Relaxed structures from a DFT study of the step N-MoF5* + N2H4 → N-MoF4(NHNH2)* + HF (earlier: MoF6 binds at N-H and loses F as HF; one surface proton had also moved) on β-Si3N4(0001) with 6.0 NH2 and 6.0 NH per nm²

They can include metastable forms, forms that only their symmetry keeps from distorting, and reference structures, such as a clean host or a free molecule. Many lattices were held, and may come from another functional. Learned potentials proposed many of the starting structures, and made any amorphous part.

A slab (4 F, 47 H, 1 Mo, 71 N and 45 Si atoms), relaxed in PBEsol with the first 60 atoms held:
168
Lattice="13.1581 0 0 -6.5791 11.3953 0 0 0 23" pbc="T T F"
H 10.907 0.976 4.75
H 6.859 1.361 4.75
H 1.971 1.461 4.75
H 4.328 4.775 4.75
H 0.28 5.159 4.75
H 8.55 5.26 4.75
H -2.251 8.573 4.75
H 6.859 8.958 4.75
H 1.971 9.058 4.75
H 4.546 1.866 5.11
H -0.657 2.727 5.11
H 9.268 3.005 5.109
H -2.033 5.664 5.11
H 5.922 6.525 5.11
H 2.69 6.803 5.109
H 4.546 9.463 5.11
H -0.657 10.323 5.11
H -3.89 10.602 5.109
N 8.772 0 5.947
Si 10.487 0.212 5.947
Si 7.731 1.378 5.947
Si 1.52 2.207 5.947
N -0.203 2.392 5.947
N 4.609 2.426 5.947
N 8.752 2.779 5.947
N 2.193 3.798 5.947
Si 3.908 4.011 5.947
Si 1.152 5.177 5.947
Si 8.099 6.006 5.947
N -1.97 6.225 5.947
N 6.376 6.19 5.947
N 2.173 6.577 5.947
N -4.386 7.597 5.947
Si -2.672 7.809 5.947
Si 7.731 8.975 5.947
Si 1.52 9.804 5.947
N -0.203 9.989 5.947
N 4.609 10.023 5.947
N -4.406 10.375 5.947
N 4.386 0 7.399
N 10.985 1.02 7.399
N 1.97 1.372 7.399
N 6.782 1.406 7.399
Si 5.059 1.591 7.399
Si -1.152 2.42 7.399
Si 9.251 3.586 7.399
N -2.193 3.798 7.399
N 4.406 4.818 7.399
N 0.203 5.205 7.399
N 8.549 5.171 7.399
Si -1.52 5.39 7.399
Si 5.427 6.218 7.399
Si 2.672 7.384 7.399
N 4.386 7.597 7.399
N -2.173 8.617 7.399
N 1.97 8.969 7.399
N 6.782 9.003 7.399
Si 5.059 9.188 7.399
Si -1.152 10.017 7.399
Si -3.908 11.183 7.399
N -1.969 6.215 8.847
N 6.366 6.187 8.848
N -4.395 10.386 8.849
Si 10.496 0.209 8.866
Si 7.734 1.39 8.863
Si 1.507 2.202 8.859
N -0.219 2.402 8.853
N 4.614 2.418 8.852
N 8.762 2.79 8.854
N 2.186 3.799 8.888
Si 3.909 4.004 8.858
Si 1.144 5.178 8.858
Si 8.096 6.002 8.863
N 2.19 6.574 8.855
N -4.384 7.596 8.887
Si -2.665 7.809 8.862
Si 7.734 8.984 8.87
Si 1.506 9.804 8.858
N -0.217 9.99 8.853
N 4.612 10.009 8.856
N 2.193 11.392 8.894
N 10.996 1.007 10.324
N 1.951 1.374 10.316
N 6.793 1.435 10.322
Si 5.071 1.595 10.323
Si -1.16 2.417 10.324
Si 9.238 3.591 10.333
N 4.394 4.817 10.317
N 8.513 5.166 10.328
N 0.2 5.252 10.321
Si -1.539 5.401 10.323
Si 5.434 6.206 10.314
Si 2.71 7.418 10.268
N -2.155 8.601 10.321
N 1.932 8.947 10.323
N 6.807 9.024 10.334
Si 5.091 9.202 10.328
Si -1.152 10.012 10.33
Si -3.905 11.191 10.318
N 4.394 0.005 10.407
N 10.96 3.803 10.412
N 4.406 7.599 10.393
N 4.568 2.446 11.729
N -0.15 2.462 11.715
N 8.77 2.72 11.737
N -2.058 6.247 11.722
N 6.41 6.23 11.724
N -0.153 10.037 11.731
N 4.543 10.043 11.705
N -4.377 10.343 11.72
Si 10.489 0.232 11.808
Si 7.718 1.365 11.796
Si 1.548 2.209 11.786
Si 3.914 4.022 11.794
Si 1.09 5.11 11.792
Si 8.115 6.017 11.799
N 2.221 6.541 11.77
Si -2.704 7.844 11.793
Si 7.723 8.999 11.84
Si 1.548 9.822 11.786
N 8.777 0.006 11.931
N 2.199 3.816 11.916
N 8.752 7.609 11.941
H 3.104 6.232 12.288
H 4.055 1.818 12.38
H 9.572 2.582 12.386
H -0.479 3.155 12.41
H -2.593 5.617 12.356
H 5.987 6.854 12.424
H 1.859 7.293 12.424
H -3.58 10.225 12.374
H -0.439 10.81 12.366
H 4.482 9.459 12.549
N 4.263 4.999 13.15
H -0.69 5.806 13.109
N 6.69 1.241 13.183
N 10.916 1.158 13.2
N 2.162 1.39 13.173
H 11.899 1.44 13.243
H 8.487 4.177 13.243
N 0.11 5.164 13.188
N 8.722 5.17 13.175
N -2.261 8.792 13.164
N 2.013 8.89 13.18
H -1.276 9.052 13.245
H 1.933 0.395 13.258
H 5.971 1.963 13.281
H 5.197 5.349 13.346
N 6.902 9.18 13.329
H 6.391 10.061 13.429
H 6.324 8.457 13.77
H 3.639 5.062 13.956
F 4.497 7.789 14.007
H 10.642 0.656 14.056
H 7.197 1.08 14.056
H 2.073 1.888 14.06
H 0.634 5.317 14.057
H 8.648 5.657 14.069
H -2.696 8.535 14.051
F 2.31 6.574 14.728
Mo 2.785 8.459 14.72
F 3.755 10.132 14.811
H 0.395 9.416 15.278
N 1.233 9.052 15.741
F 3.447 8.197 16.546
N 1.012 8.923 17.088
H 1.914 8.668 17.52
H 0.607 9.769 17.504
